Zr2Fe2GeSb (I-42d)

Zr2Fe2GeSb was derived from Zr2Ni2GeSb (I-42d; itself a constructed crystal) by replacing Ni by Fe.

r2SCAN: meta-GGA DFT (VASP), gave the structure
HSE06: hybrid DFT (VASP), at the r2SCAN geometry
PBEsol: plane-wave DFT (VASP), relaxed for itself
MACE-MPA-0: machine-learned potential, relaxed for itself

Computing times, on virtual CPUs of a shared Intel Xeon server
Method | k-points | One run
r2SCAN (VASP) | 7×7×7 | not given
r2SCAN (GPAW) | 7×7×7 | 22 min on 8 CPUs
PBEsol (VASP) | 7×7×7 | not given
HSE06 (VASP) | 6×6×6 | not given
MACE-MPA-0 | n/a | under 1 s on 1 CPU
One run is the wall time to compute the 12-atom cell from scratch, at fixed geometry with those k-points, plus any analysis of its bands, orbitals and charges, which differs between methods. HSE06 (VASP) takes its exact exchange from every second k-point along each axis.

r2SCAN tends to overstate a metal's moments. HSE06 tends to make a metal's bands too wide and its moments too large, so a GGA is often nearer to measurement. The density of states is a broadened average over interpolated bands, and can be 20% or more from the value at the Fermi level itself. Bulk Zr2Fe2GeSb was computed with parallel spins. At its relaxed geometry under PBEsol, one antiparallel start ends about 40 meV per magnetic atom higher, and no other order was tried. That test may not hold for r2SCAN, which finds much larger moments.

The crystal is tetragonal, I-42d (No. 122), with a = 6.106 Å, c = 12.164 Å. Its sites are Fe 8d (1/4, 0.256, 0.3750); Ge 4a (0, 0, 0); Zr 8c (0, 0, 0.2458); Sb 4b (0, 0, 1/2).

At 0 K, MACE-MPA-0 finds no imaginary vibration at the zone centre.

Property | Method and value
Formation energy (eV/atom) | r2SCAN gives −0.361, PBEsol gives −0.388, MACE-MPA-0 gives −0.406
Spin moment per atom (μB) | r2SCAN gives 0.50, HSE06 gives 0.50, PBEsol gives 0.50
Volume per atom (Å³) | r2SCAN gives 18.90, PBEsol gives 17.92, MACE-MPA-0 gives 18.12
Bulk modulus (GPa) | MACE-MPA-0 gives 132
Density of states within 0.4 eV of E_F (states/eV per atom) | r2SCAN gives 0.37, HSE06 gives 0.24, PBEsol gives 1.27

It has no band gap in r2SCAN, and the states at the Fermi level are mainly Fe d and Zr d. It has none in HSE06 either.